Relaxed surfaces of MnMoO4 (C2/m)

Miller indices refer to the conventional cell with roughly a = 10.5 Å, b = 9.5 Å, c = 7.2 Å, beta = 106.3°. A slab's termination, or an adsorbate's site, needn't be the most stable one. Unless it was free, the lattice is the bulk crystal's, which may come from another functional.

A (001) slab (16 Mn, 16 Mo and 64 O atoms), relaxed in r2SCAN+U with the first 46 atoms held:
96
Lattice="9.5277 0 0 0 10.5314 0 0 0 28.6041" pbc="T T F"
O 3.305 4.06 11.813
O 6.222 4.06 11.813
O 1.459 9.326 11.813
O 8.069 9.326 11.813
O 4.764 1.439 12.078
O 0 6.705 12.078
Mn 0 0.412 12.18
Mn 4.764 5.678 12.18
O 1.392 1.998 12.386
O 8.136 1.998 12.386
O 3.372 7.263 12.386
O 6.156 7.263 12.386
Mo 2.381 3.231 13.124
Mo 7.147 3.231 13.124
Mo 2.383 8.497 13.124
Mo 7.145 8.497 13.124
O 1.392 4.464 13.862
O 8.136 4.464 13.862
O 3.372 9.73 13.862
O 6.156 9.73 13.862
Mn 4.764 0.784 14.067
Mn 0 6.05 14.067
O 4.764 5.023 14.169
O 0 10.288 14.169
O 3.305 2.402 14.435
O 6.222 2.402 14.435
O 1.459 7.668 14.435
O 8.069 7.668 14.435
Mo 4.764 5.244 15.915
Mo 0 10.51 15.915
O 4.764 0.788 16.311
O 0 6.054 16.311
O 1.448 0.841 16.357
O 8.079 0.841 16.357
O 3.315 6.107 16.357
O 6.212 6.107 16.357
Mn 3.015 2.214 16.563
Mn 6.512 2.214 16.563
Mn 1.748 7.479 16.563
Mn 7.779 7.479 16.563
O 1.448 3.586 16.769
O 4.764 3.639 16.816
O 8.079 3.586 16.769
O 0 8.904 16.816
O 3.315 8.852 16.769
O 6.212 8.852 16.769
O 0 1.59 7.311
O 4.764 6.855 7.311
Mo 0 2.019 8.948
Mo 4.764 7.285 8.948
O 1.483 2.93 9.295
O 8.045 2.93 9.295
O 3.281 8.196 9.295
O 6.247 8.196 9.295
O 4.764 2.916 9.543
O 0 8.182 9.543
O 3.304 0.425 9.823
O 6.224 0.425 9.823
Mn 2.997 4.238 9.759
Mn 6.531 4.238 9.759
O 1.46 5.691 9.823
O 8.068 5.691 9.823
Mn 1.767 9.504 9.759
Mn 7.761 9.504 9.759
O 0 0.401 9.909
O 4.764 5.667 9.909
Mo 4.764 1.272 10.309
Mo 0 6.537 10.309
Mo 0 4.445 17.206
Mo 4.764 9.711 17.206
O 3.303 2.11 18.761
O 6.225 2.11 18.761
O 1.461 7.376 18.761
O 8.067 7.376 18.761
O 0 4.646 18.939
O 4.764 9.911 18.939
Mn 4.764 3.693 18.971
Mn 0 8.959 18.972
O 3.4 5.231 19.325
O 6.128 5.231 19.325
O 1.364 10.497 19.325
O 8.164 10.497 19.325
Mo 2.355 1.228 20.055
Mo 7.173 1.228 20.055
Mo 2.409 6.494 20.055
Mo 7.119 6.494 20.055
O 1.399 2.464 20.864
O 8.129 2.464 20.864
Mn 0 4.061 20.933
O 3.365 7.729 20.864
O 6.162 7.729 20.864
Mn 4.764 9.327 20.933
O 3.383 0.421 21.219
O 6.145 0.421 21.219
O 1.381 5.686 21.219
O 8.147 5.686 21.219

A (22-1) slab (32 Mn, 32 Mo and 128 O atoms), relaxed in r2SCAN+U:
192
Lattice="14.2017 0 0 4.7919 14.4252 0 0 0 29.7548" pbc="T T F"
O 6.897 3.198 7.542
O 13.998 3.198 7.542
O 2.807 3.146 7.663
O 9.908 3.146 7.663
Mn 4.858 2.979 7.883
Mn 11.959 2.98 7.882
O 5.228 1.036 8.353
O 12.329 1.036 8.352
Mo 1.254 2.867 8.511
Mo 8.355 2.867 8.51
O 8.234 6.469 8.543
O 15.335 6.47 8.543
O 1.234 1.163 9.01
O 8.335 1.163 9.009
O 6.762 8.709 9.44
O 13.863 8.709 9.44
O 9.817 8.582 9.543
O 16.918 8.583 9.543
O 4.764 3.897 9.695
O 11.865 3.897 9.695
Mo 8.242 7.713 9.696
Mo 15.343 7.713 9.695
Mn 4.75 8.545 9.815
Mn 11.85 8.546 9.815
Mo 5.368 0.236 9.914
Mo 12.469 0.237 9.913
O 8.24 3.82 9.98
O 15.341 3.821 9.98
O 11.428 13.354 9.952
O 18.529 13.355 9.952
Mn 6.466 13.977 10.196
O 8.574 13.975 10.221
Mn 13.567 13.977 10.195
O 15.675 13.975 10.22
O 4.923 6.637 10.463
O 12.024 6.638 10.463
O 6.446 11.937 10.89
O 13.547 11.937 10.89
Mo 4.671 5.002 11.045
Mo 11.772 5.002 11.045
O 5.817 1.395 11.152
O 12.917 1.395 11.151
Mn 4.299 11.696 11.242
Mn 11.4 11.697 11.242
O 8.144 6.901 11.332
O 15.245 6.901 11.332
O 9.348 11.388 11.252
O 16.449 11.388 11.251
O 4.711 9.644 11.602
O 11.812 9.644 11.602
Mn 8.141 4.79 11.816
Mn 15.241 4.79 11.816
O 3.11 4.91 11.794
O 10.211 4.911 11.794
Mo 7.757 11.319 11.988
Mo 14.858 11.319 11.988
O 1.881 0.39 12.061
O 8.982 0.39 12.06
O 5.97 4.572 12.272
O 13.071 4.572 12.272
O 7.457 9.638 12.435
O 14.558 9.638 12.435
O 1.047 2.9 12.934
O 8.148 2.9 12.934
O 3.864 2.279 12.952
O 10.965 2.279 12.952
Mn 5.988 2.448 12.98
Mn 13.089 2.449 12.98
O 11.242 12.581 13.083
O 18.342 12.579 13.083
Mo 2.272 1.615 13.239
Mo 9.373 1.615 13.238
Mo 4.771 8.836 13.24
Mo 11.871 8.836 13.24
Mn 8.147 7.856 13.278
Mn 15.248 7.856 13.278
O 5.913 7.458 13.391
O 13.013 7.458 13.391
O 3.161 8.205 13.466
O 10.261 8.205 13.467
O 7.669 12.271 13.451
O 14.771 12.272 13.451
O 8.081 5.737 13.994
O 15.182 5.737 13.994
O 6.448 0.783 14.171
O 13.551 0.782 14.168
Mn 5.899 5.552 14.402
Mn 12.999 5.552 14.402
O 3.822 5.4 14.498
O 10.923 5.398 14.498
O 5.127 10.012 14.475
O 12.227 10.012 14.475
Mo 11.061 13.502 14.56
Mo 18.162 13.502 14.559
O 2.34 0.76 14.829
O 9.44 0.76 14.829
O 6.179 3.487 14.926
O 13.28 3.486 14.926
Mo 2.249 5.17 15.195
Mo 9.35 5.17 15.196
O 8.183 8.66 15.28
O 15.285 8.66 15.28
O 9.488 13.272 15.257
O 16.589 13.274 15.257
Mn 7.412 13.12 15.353
Mn 14.513 13.12 15.353
O 2.071 3.463 15.584
O 9.169 3.464 15.587
O 5.229 12.935 15.761
O 12.33 12.935 15.761
O 5.642 6.4 16.304
O 12.742 6.4 16.303
O 10.15 10.467 16.288
O 17.251 10.467 16.288
O 7.398 11.214 16.364
O 14.499 11.214 16.363
Mo 6.246 2.632 16.516
Mo 13.347 2.632 16.517
Mo 8.54 9.836 16.515
Mo 15.641 9.836 16.515
Mn 5.163 10.816 16.477
Mn 12.264 10.816 16.476
O 2.068 6.09 16.672
O 9.17 6.093 16.671
O 7.471 1.347 16.821
O 14.572 1.347 16.82
Mn 2.531 1.798 16.775
Mn 9.631 1.798 16.775
O 4.655 1.968 16.803
O 11.755 1.968 16.803
O 5.854 9.034 17.32
O 12.954 9.034 17.32
O 7.34 14.1 17.483
O 14.441 14.1 17.483
O 6.638 3.856 17.694
O 13.738 3.857 17.695
Mo 5.554 7.353 17.767
Mo 12.654 7.353 17.767
Mn 5.17 13.882 17.939
Mn 12.271 13.882 17.939
O 10.2 13.761 17.96
O 17.301 13.761 17.961
O 8.6 9.028 18.153
O 15.701 9.028 18.153
O 5.167 11.771 18.423
O 12.268 11.771 18.423
Mn 9.011 6.976 18.513
Mn 16.112 6.975 18.512
O 3.962 7.284 18.503
O 11.063 7.284 18.504
O 2.701 2.852 18.603
O 9.803 2.851 18.604
Mo 8.64 13.67 18.71
Mo 15.74 13.669 18.71
O 6.865 6.735 18.865
O 13.966 6.735 18.864
O 8.388 12.034 19.292
O 15.488 12.034 19.292
O 4.736 4.697 19.534
O 11.837 4.697 19.535
Mn 6.845 4.695 19.559
Mn 13.946 4.695 19.56
O 0.278 0.427 19.775
O 7.379 0.426 19.775
Mo 3.15 4.01 19.841
Mo 10.251 4.01 19.842
O 1.882 5.318 19.803
O 8.983 5.317 19.803
Mn 8.561 10.126 19.94
Mn 15.662 10.126 19.94
O 3.754 0.35 20.06
O 10.855 0.349 20.06
Mo 5.068 10.959 20.059
Mo 12.169 10.959 20.059
O 3.494 10.09 20.212
O 10.595 10.089 20.212
O 6.549 9.963 20.315
O 13.649 9.963 20.315
O 7.284 3.083 20.745
O 14.385 3.084 20.746
Mo 7.264 1.38 21.244
Mo 14.365 1.38 21.244
O 5.076 12.203 21.212
O 12.177 12.202 21.212
O 3.291 3.211 21.402
O 10.391 3.211 21.402
Mn 3.661 1.267 21.872
Mn 10.761 1.267 21.872
O 5.711 1.1 22.091
O 12.812 1.101 22.092
O 1.621 1.048 22.213
O 8.722 1.048 22.213

A (11-2) slab (32 Mn, 32 Mo and 128 O atoms), relaxed in r2SCAN+U with the first 96 atoms held:
192
Lattice="14.2017 0 0 7.0097 14.5012 0 0 0 29.6867" pbc="T T F"
O 5.228 2.881 11.831
O 12.329 2.881 11.831
O 7.462 12.459 11.832
O 14.563 12.459 11.832
O 9.478 7.159 11.854
O 16.579 7.159 11.854
Mo 11.109 14.05 11.946
Mo 18.21 14.05 11.946
Mn 4.487 7.284 12.02
Mn 11.587 7.284 12.02
Mn 7.406 3.059 12.153
Mn 14.507 3.059 12.153
Mo 7.794 10.795 12.227
Mo 14.895 10.795 12.227
O 2.415 3.184 12.318
O 9.516 3.184 12.318
O 6.665 7.462 12.342
O 13.765 7.462 12.342
O 11.441 12.385 12.34
O 18.542 12.385 12.34
O 4.244 5.342 12.833
O 11.345 5.342 12.833
O 7.185 0.977 12.857
O 14.286 0.977 12.857
Mo 3.993 3.617 12.924
Mo 11.094 3.617 12.924
O 9.405 10.568 12.851
O 16.506 10.568 12.851
Mn 11.474 10.454 13.147
Mn 18.575 10.454 13.147
O 4.263 0.508 13.412
O 11.364 0.508 13.412
O 6.603 10.274 13.531
O 13.704 10.274 13.531
O 4.49 8.351 13.993
O 11.59 8.351 13.993
O 6.921 3.616 14.112
O 14.021 3.616 14.112
Mn 6.719 8.171 14.377
Mn 13.82 8.171 14.377
Mo 7.191 0.506 14.6
Mo 14.292 0.506 14.6
O 3.999 3.146 14.667
O 11.1 3.146 14.667
O 8.788 8.056 14.673
O 15.889 8.056 14.673
O 6.849 13.283 14.691
O 13.949 13.283 14.691
O 1.668 0.939 15.206
O 8.769 0.939 15.206
O 6.753 6.24 15.184
O 13.854 6.24 15.184
O 11.529 11.163 15.183
O 18.63 11.163 15.183
Mo 10.4 7.83 15.297
Mo 17.501 7.83 15.297
Mn 3.778 1.064 15.371
Mn 10.879 1.064 15.371
Mn 6.606 11.34 15.504
Mn 13.707 11.34 15.504
Mo 7.085 4.575 15.579
Mo 14.186 4.575 15.579
O 5.956 1.242 15.693
O 13.057 1.242 15.693
O 3.631 6.165 15.692
O 10.732 6.165 15.692
O 8.716 11.466 15.67
O 15.817 11.466 15.67
O 8.696 4.349 16.203
O 15.797 4.349 16.203
O 6.385 9.259 16.209
O 13.486 9.259 16.209
O 10.545 13.623 16.185
O 17.646 13.623 16.185
Mo 10.294 11.899 16.275
Mo 17.395 11.899 16.275
Mn 3.665 4.234 16.499
Mn 10.765 4.234 16.499
O 10.564 8.789 16.764
O 17.665 8.789 16.764
O 5.894 4.054 16.882
O 12.995 4.054 16.882
O 3.781 2.131 17.345
O 10.882 2.131 17.345
O 6.121 11.897 17.464
O 13.221 11.897 17.464
Mn 6.011 1.951 17.729
Mn 13.111 1.951 17.729
O 0.979 1.836 18.025
O 8.08 1.836 18.025
O 6.14 7.063 18.043
O 13.241 7.063 18.043
Mo 6.391 8.787 17.952
Mo 13.492 8.787 17.952
O 10.299 11.428 18.019
O 17.4 11.428 18.019
O 1.201 1.085 7.578
O 8.298 1.088 7.577
O 6.416 6.033 7.554
O 13.517 6.033 7.554
O 3.415 5.948 7.807
O 10.516 5.949 7.806
Mn 8.46 5.795 7.971
Mn 15.56 5.795 7.971
O 8.494 3.832 8.265
O 15.593 3.831 8.261
Mo 5.005 5.615 8.558
Mo 12.106 5.616 8.558
O 5.824 9.316 8.605
O 12.924 9.316 8.605
Mo 1.586 2.165 8.827
Mo 8.687 2.165 8.827
O 9.877 9.339 8.77
O 16.978 9.338 8.769
O 5.175 3.899 8.918
O 12.275 3.9 8.918
Mn 7.841 9.156 8.885
Mn 14.942 9.156 8.885
O 3.239 1.864 9.364
O 10.34 1.862 9.361
O 7.975 7.16 9.502
O 15.076 7.16 9.502
Mo 11.451 9.851 9.496
Mo 18.552 9.851 9.496
O 11.461 11.547 9.518
O 18.561 11.547 9.518
Mn 5.2 2.086 9.892
Mn 12.3 2.086 9.892
O 5.083 6.493 10.095
O 12.183 6.494 10.095
O 7.442 1.866 10.199
O 14.542 1.866 10.199
O 5.357 0.116 10.761
O 12.458 0.116 10.761
O 7.636 9.796 10.797
O 14.737 9.796 10.797
Mn 7.403 14.396 11.138
Mn 14.504 14.396 11.138
O 11.565 9.322 11.244
O 18.666 9.322 11.243
O 7.684 4.989 11.333
O 14.785 4.989 11.333
Mo 7.902 6.718 11.264
Mo 15.003 6.718 11.264
O 9.492 14.26 11.287
O 16.592 14.26 11.287
O 6.052 0.01 18.479
O 13.153 0.01 18.479
O 3.854 5.079 18.529
O 10.955 5.079 18.529
O 7.973 9.251 18.594
O 15.074 9.251 18.594
Mo 2.58 1.675 18.659
Mo 9.681 1.675 18.659
Mn 10.092 9.339 18.664
Mn 17.193 9.339 18.664
Mn 6.039 5.117 18.763
Mn 13.14 5.117 18.763
O 5.102 9.495 18.917
O 12.203 9.495 18.917
Mo 13.281 12.843 18.971
Mo 20.382 12.843 18.971
O 2.885 0.04 19.183
O 9.986 0.04 19.183
O 8.086 5.37 19.2
O 15.186 5.37 19.2
O 5.994 3.197 19.642
O 13.095 3.197 19.642
O 9.959 7.537 19.627
O 17.059 7.537 19.627
Mo 9.729 5.804 19.661
Mo 16.83 5.804 19.661
O 7.788 12.565 19.725
Mn 9.843 12.606 19.656
O 14.889 12.565 19.725
Mn 16.944 12.606 19.656
O 2.743 2.741 20.033
O 9.844 2.741 20.032
O 11.886 12.448 20.006
O 18.987 12.447 20.006
O 6.287 0.918 21.303
O 13.388 0.918 21.303
O 2.929 5.305 21.322
O 10.03 5.305 21.322
Mo 6.184 2.61 21.374
Mo 13.285 2.609 21.374
Mn 2.676 3.391 21.973
Mn 9.777 3.391 21.973
O 7.722 3.214 22.094
O 14.823 3.214 22.094
O 4.688 3.044 22.269
O 11.788 3.044 22.269

A (11-2) slab (32 Mn, 32 Mo and 128 O atoms), relaxed in r2SCAN+U:
192
Lattice="14.2017 0 0 7.0097 14.5012 0 0 0 29.7969" pbc="T T F"
O 7.351 6.881 7.37
O 14.452 6.881 7.37
O 12.728 14.385 8.632
O 19.829 14.385 8.632
O 7.622 9.484 8.749
O 14.723 9.484 8.749
O 9.73 14.303 8.827
O 16.831 14.303 8.827
Mo 7.716 6.805 9.016
Mo 14.817 6.805 9.016
Mn 7.671 14.209 9.067
Mn 14.772 14.209 9.067
O 9.405 7.363 9.338
O 16.506 7.363 9.338
O 7.681 5.088 9.433
O 14.782 5.088 9.433
O 7.709 12.238 9.424
O 14.81 12.238 9.424
Mo 11.302 13.979 9.608
Mo 18.403 13.979 9.608
O 5.335 3 9.831
O 12.436 3 9.831
O 2.428 2.921 9.936
O 9.529 2.921 9.936
Mn 4.209 7.206 9.917
Mn 11.31 7.206 9.917
O 6.264 7.448 10.038
O 13.365 7.448 10.038
Mo 7.882 10.591 10.023
Mo 14.983 10.591 10.023
O 11.453 12.261 9.986
O 18.554 12.261 9.986
Mn 7.428 3.17 10.069
Mn 14.529 3.17 10.07
O 7.335 1.029 10.615
O 14.436 1.029 10.615
O 3.906 5.32 10.569
O 11.007 5.32 10.569
Mo 3.895 3.565 10.664
Mo 10.996 3.565 10.664
O 9.489 10.317 10.698
O 16.59 10.317 10.698
O 4.339 0.359 11.148
O 11.44 0.359 11.148
Mn 11.482 10.58 11.122
Mn 18.583 10.58 11.122
O 6.579 10.262 11.322
O 13.68 10.262 11.322
O 4.333 8.434 11.744
O 11.434 8.434 11.744
O 7.172 3.386 12.119
O 14.273 3.386 12.119
Mn 6.571 8.073 12.071
Mn 13.672 8.073 12.071
Mo 7.222 0.541 12.364
Mo 14.322 0.541 12.364
O 3.899 3.148 12.434
O 11 3.148 12.434
O 8.655 7.863 12.399
O 15.756 7.863 12.399
O 6.904 13.306 12.387
O 14.005 13.306 12.387
O 6.604 6.098 12.8
O 13.705 6.098 12.8
O 1.697 0.903 13
O 8.798 0.903 13
Mn 3.811 1.059 13.067
Mn 10.912 1.059 13.067
Mo 10.268 7.867 13.065
Mo 17.369 7.867 13.065
O 11.619 11.295 13.072
O 18.72 11.295 13.072
Mn 6.693 11.356 13.275
Mn 13.793 11.356 13.275
Mo 7.117 4.554 13.432
Mo 14.218 4.554 13.432
O 5.947 1.199 13.468
O 13.048 1.199 13.468
O 3.684 6.273 13.53
O 10.785 6.273 13.53
O 8.773 11.515 13.474
O 15.874 11.515 13.474
O 6.34 9.194 13.922
O 13.44 9.194 13.921
O 8.717 4.583 14.13
O 15.818 4.583 14.13
Mo 10.322 11.97 14.142
Mo 17.423 11.97 14.142
O 10.537 13.696 14.086
O 17.638 13.696 14.086
Mn 3.69 4.28 14.271
Mn 10.791 4.28 14.271
O 10.323 8.918 14.476
O 17.424 8.918 14.476
O 5.907 4.023 14.704
O 13.007 4.023 14.704
O 3.768 2.162 15.092
O 10.869 2.162 15.092
O 6.361 11.768 15.321
O 13.462 11.768 15.321
Mn 5.985 1.905 15.526
Mn 13.086 1.905 15.526
O 0.958 1.602 15.667
O 8.059 1.602 15.667
O 6.148 6.99 15.711
O 13.249 6.99 15.711
Mo 6.363 8.716 15.654
Mo 13.464 8.716 15.654
O 10.345 11.492 15.875
O 17.446 11.492 15.875
O 3.728 4.986 16.329
O 10.829 4.986 16.329
O 7.912 9.171 16.323
O 15.013 9.171 16.323
O 13 14.413 16.267
O 20.101 14.413 16.267
Mo 2.558 1.631 16.365
Mo 9.659 1.631 16.364
Mn 9.992 9.33 16.522
Mn 17.093 9.33 16.522
Mn 5.864 5.126 16.73
Mn 12.965 5.126 16.73
O 5.065 9.391 16.725
O 12.166 9.391 16.725
Mo 6.417 12.819 16.732
Mo 13.518 12.819 16.732
O 7.978 5.282 16.797
O 15.079 5.282 16.797
O 3.071 0.087 16.997
O 10.172 0.087 16.997
O 5.776 3.037 17.363
O 12.876 3.037 17.363
Mo 9.554 5.644 17.433
Mo 16.655 5.644 17.433
O 9.781 7.38 17.41
O 16.882 7.38 17.41
O 8.03 12.823 17.398
O 15.13 12.823 17.398
O 2.503 2.799 17.678
O 9.604 2.799 17.678
Mn 10.114 12.613 17.726
Mn 17.215 12.613 17.726
O 12.352 12.252 18.053
O 19.453 12.252 18.053
O 10.106 10.424 18.475
O 17.207 10.424 18.475
O 5.336 5.826 18.649
O 12.437 5.826 18.649
Mn 5.202 10.106 18.675
Mn 12.303 10.106 18.675
Mo 5.78 2.62 19.133
Mo 12.881 2.62 19.133
O 7.196 10.369 19.098
O 14.297 10.369 19.098
O 5.769 0.865 19.227
O 12.87 0.865 19.228
O 9.441 5.156 19.182
O 16.541 5.156 19.182
Mn 2.247 3.015 19.727
Mn 9.348 3.015 19.727
O 5.232 8.425 19.811
O 12.332 8.425 19.811
Mo 8.803 10.095 19.774
Mo 15.904 10.095 19.774
O 10.421 13.238 19.759
O 17.522 13.238 19.759
O 7.247 3.264 19.861
O 14.348 3.264 19.861
Mn 12.475 13.481 19.88
Mn 19.576 13.481 19.88
O 4.34 3.185 19.966
O 11.441 3.185 19.966
Mo 5.383 6.707 20.189
Mo 12.484 6.707 20.189
O 1.994 1.097 20.364
O 9.095 1.097 20.364
O 8.976 8.449 20.373
O 16.077 8.449 20.373
O 7.28 13.323 20.459
O 14.38 13.323 20.459
Mn 9.013 6.477 20.73
Mn 16.114 6.477 20.73
Mo 8.969 13.881 20.781
Mo 16.069 13.881 20.781
O 6.955 6.383 20.97
O 14.055 6.383 20.969
O 9.063 11.202 21.048
O 16.163 11.202 21.048
O 3.957 6.301 21.165
O 11.057 6.301 21.165
O 9.334 13.806 22.427
O 16.434 13.806 22.427

A (111) slab (24 Mn, 24 Mo and 96 O atoms), relaxed in r2SCAN+U with the first 88 atoms held:
144
Lattice="11.1047 0 0 2.8362 13.9156 0 0 0 30.8581" pbc="T T F"
Mn 1.956 0.752 11.601
O 2.058 2.843 11.608
Mo 1.73 4.554 11.637
O 3.343 5.44 11.62
Mn 3.374 7.71 11.601
O 3.476 9.8 11.608
Mo 3.148 11.512 11.637
O 4.762 12.398 11.62
O 6.036 0.849 11.757
O 7.454 7.807 11.757
O 9.211 0.945 11.978
O 10.629 7.903 11.978
O 8.724 4.817 12.863
O 10.142 11.775 12.863
O 11.899 4.913 13.084
O 13.317 11.87 13.084
O 3.486 0.321 13.22
Mo 5.1 1.208 13.204
O 4.772 2.919 13.233
Mn 4.874 5.01 13.24
O 4.905 7.279 13.22
Mo 6.518 8.165 13.204
O 6.19 9.877 13.233
Mn 6.292 11.968 13.24
O 0.638 0.68 13.306
O 2.056 7.637 13.306
Mo 9.989 1.043 13.537
Mo 11.407 8 13.537
O 9.918 2.668 14.168
O 11.336 9.626 14.168
Mn 10.236 4.756 14.347
Mn 11.654 11.714 14.347
O 6.014 0.682 14.591
O 10.446 6.936 14.634
O 7.432 7.64 14.591
O 11.864 13.894 14.634
O 6.321 4.681 14.716
O 3.307 5.385 14.673
O 7.739 11.639 14.716
O 4.726 12.343 14.673
Mn 2.099 0.607 14.96
Mn 3.517 7.565 14.96
O 2.418 2.695 15.14
O 3.836 9.653 15.14
Mo 2.347 4.32 15.771
Mo 3.765 11.278 15.771
O 11.698 4.683 16.002
O 13.116 11.641 16.002
Mn 7.461 0.353 16.068
O 7.564 2.444 16.075
Mo 7.235 4.155 16.104
O 8.849 5.042 16.087
Mn 8.879 7.311 16.068
O 8.982 9.402 16.075
Mo 8.654 11.113 16.104
O 10.267 11.999 16.087
O 0.437 0.45 16.224
O 1.855 7.408 16.224
O 3.612 0.546 16.445
O 5.03 7.504 16.445
O 3.125 4.418 17.33
O 4.543 11.376 17.33
O 6.3 4.514 17.551
O 7.718 11.472 17.551
Mo 10.605 0.809 17.67
O 10.277 2.52 17.7
Mn 10.38 4.611 17.707
O 10.41 6.881 17.687
Mo 12.024 7.767 17.67
O 11.695 9.478 17.7
Mn 11.798 11.569 17.707
O 11.828 13.838 17.687
O 6.143 0.281 17.773
O 7.561 7.239 17.773
Mo 4.389 0.644 18.003
Mo 5.808 7.602 18.003
O 4.319 2.269 18.635
O 5.737 9.227 18.635
Mn 4.637 4.357 18.814
Mn 6.055 11.315 18.814
O 0.415 0.284 19.058
O 8.813 4.986 19.14
O 4.847 6.537 19.101
O 1.833 7.241 19.058
O 10.231 11.944 19.14
O 6.265 13.495 19.101
O 11.826 4.282 19.183
O 13.245 11.24 19.183
O 11.293 1.037 7.242
O 12.711 7.995 7.242
Mo 10.629 1.48 8.733
O 10.259 3.241 8.696
Mo 12.047 8.438 8.733
O 11.677 10.199 8.697
O 9.102 0.447 8.976
Mn 10.33 5.25 9.033
O 10.52 7.405 8.976
Mn 11.748 12.208 9.034
O 0.698 1.046 9.995
O 2.116 8.004 9.995
O 8.676 5.786 10.138
O 10.094 12.744 10.138
O 11.931 5.045 10.219
O 13.349 12.003 10.219
Mn 7.738 0.962 10.551
Mn 9.156 7.92 10.551
O 7.844 3.05 10.703
O 9.262 10.008 10.703
Mo 7.851 4.689 11.347
Mo 9.269 11.647 11.347
O 6.196 5.158 11.64
O 7.614 12.116 11.64
Mn 7.673 0.155 19.36
Mn 9.091 7.113 19.36
O 7.795 2.216 19.463
O 9.213 9.174 19.462
Mo 7.833 3.833 20.163
Mo 9.251 10.791 20.163
O 2.139 1.994 20.396
O 6.191 4.37 20.354
O 3.222 4.715 20.447
O 3.557 8.952 20.396
O 7.609 11.328 20.354
O 4.64 11.673 20.447
Mo 1.726 3.699 20.503
Mn 3.224 6.886 20.504
Mo 3.144 10.657 20.503
Mn 4.642 13.843 20.504
O 8.76 0.131 21.101
O 10.178 7.089 21.101
O 8.6 3.829 21.749
O 10.019 10.786 21.749
O 0.823 3.853 22.004
O 1.779 6.778 21.999
O 2.241 10.811 22.004
O 3.197 13.736 22
Mo 9.806 0.115 22.53
Mo 11.224 7.073 22.53
Mn 10.178 3.747 23.017
Mn 11.597 10.705 23.017
O 9.81 1.712 23.329
O 11.228 8.669 23.33
O 10.615 5.745 23.552
O 12.033 12.703 23.552

A (023) slab (24 Mn, 24 Mo and 96 O atoms), relaxed in r2SCAN+U:
144
Lattice="10.5314 0 0 3.231 15.861 0 0 0 29.2253" pbc="T T F"
O 9.65 11.509 7.577
O 3.703 5.828 7.735
O 7.418 5.674 8.116
Mn 5.612 6.356 8.237
O 11.131 13.861 8.282
O 9.584 3.842 8.899
Mo 10.336 12.349 8.877
Mn 12.472 15.1 8.877
O 3.625 14.09 8.998
O 2.077 3.82 9.165
Mo 3.223 5.145 9.305
O 5.183 7.991 9.334
Mo 8.622 5.245 9.387
O 6.087 12.593 9.525
Mn 11.021 2.601 9.708
O 9.652 6.564 9.679
O 11.5 11.31 9.716
O 9.382 1.056 9.78
O 4.864 4.699 9.915
O 9.009 12.829 10.024
Mo 4.521 13.071 10.16
O 1.961 1.23 10.287
O 2.573 6.418 10.311
Mn 7.481 11.439 10.483
O 3.654 11.582 10.482
O 8.903 9.941 10.605
O 7.699 4.881 10.929
Mo 5.259 8.446 11.047
Mn 2.147 10.309 11.022
O 7.482 15.488 11.033
O 10.668 15.491 11.117
O 6.255 9.867 11.184
Mn 5.992 3.61 11.307
Mo 8.567 0.92 11.431
Mo 3.248 0.992 11.47
O 11.367 8.71 11.491
O 4.3 2.415 11.553
O 10.267 2.992 11.632
O 4.675 13.979 11.677
Mn 8.949 14.121 11.697
O 3.612 8.834 11.754
O 5.952 7.086 11.894
Mo 9.651 9.067 11.93
O 7.531 2.252 12.075
Mn 2.088 7.115 12.209
O 7.343 12.604 12.229
O 8.791 7.597 12.349
O 10.699 13.096 12.411
O 11.189 5.555 12.524
O 9.747 0.323 12.562
Mn 7.544 6.024 12.766
Mo 10.489 4.052 13.039
O 3.368 5.564 12.96
O 12.624 11.039 13.037
O 2.453 0.737 13.08
O 6.017 4.395 13.307
O 9.672 10.121 13.349
Mn 4.08 15.038 13.362
O 5.134 11.317 13.559
Mo 11.791 12.525 13.639
O 8.409 14.702 13.697
O 8.876 4.432 13.82
Mo 6.423 12.467 13.767
Mn 3.671 9.815 13.903
O 13.022 13.728 13.955
Mo 4.395 4.778 14.125
O 2.086 8.238 14.08
O 0.961 3.211 14.194
O 5.374 8.636 14.249
Mn 7.38 2.878 14.268
O 5.63 13.954 14.42
O 5.974 1.4 14.565
O 3.719 3.26 14.657
O 7.294 6.567 14.804
O 8.731 1.449 15.031
Mn 2.313 1.783 14.957
O 7.549 11.885 14.976
O 10.838 12.284 15.145
Mo 8.53 15.743 15.099
O 10.433 6.793 15.269
Mn 9.253 10.705 15.323
O 0.817 0.227 15.403
O 4.515 5.819 15.527
Mo 6.501 8.054 15.458
Mo 11.664 7.996 15.586
O 7.79 9.204 15.666
O 3.676 0.265 15.917
Mn 8.844 5.484 15.863
O 3.251 10.4 15.876
O 7.24 3.925 16.144
Mo 9.736 0.607 16.185
O 10.831 9.483 16.188
O 9.557 14.959 16.264
Mn 5.381 14.497 16.458
O 10.477 4.338 16.663
O 12.267 14.965 16.701
O 2.224 7.425 16.813
O 4.134 12.924 16.873
O 5.58 7.917 16.995
Mn 10.836 13.407 17.017
O 2.163 2.408 17.148
Mo 3.273 11.455 17.294
O 6.972 13.434 17.331
Mn 3.975 6.399 17.529
O 8.248 6.546 17.545
O 9.312 11.687 17.47
O 9.958 1.667 17.592
O 5.393 2.246 17.669
O 12.089 11.812 17.734
Mo 1.126 3.74 17.793
Mo 6.446 3.668 17.753
Mn 3.7 1.052 17.917
O 6.67 10.653 18.04
O 2.256 5.03 18.108
O 5.443 5.033 18.192
Mn 10.778 10.212 18.203
Mo 7.666 12.074 18.179
O 5.226 15.64 18.294
O 4.022 10.581 18.619
O 9.271 8.941 18.743
Mn 5.442 9.081 18.742
O 7.733 3.429 18.935
O 10.347 14.104 18.913
Mo 8.403 7.451 19.064
O 3.915 7.692 19.201
O 8.06 15.826 19.309
O 10.844 3.602 19.445
Mn 9.204 2.058 19.517
O 11.956 9.212 19.51
O 3.276 13.952 19.542
O 6.838 7.929 19.7
Mo 4.303 15.273 19.835
O 7.741 12.529 19.892
Mo 9.699 15.377 19.919
O 7.616 0.84 20.059
O 9.299 6.43 20.224
O 10.639 0.813 20.323
Mn 10.983 5.42 20.348
Mo 2.588 8.171 20.348
O 1.792 6.66 20.942
Mn 7.312 14.161 20.992
O 5.508 14.847 21.108
O 9.219 14.694 21.489
O 3.275 9.009 21.649
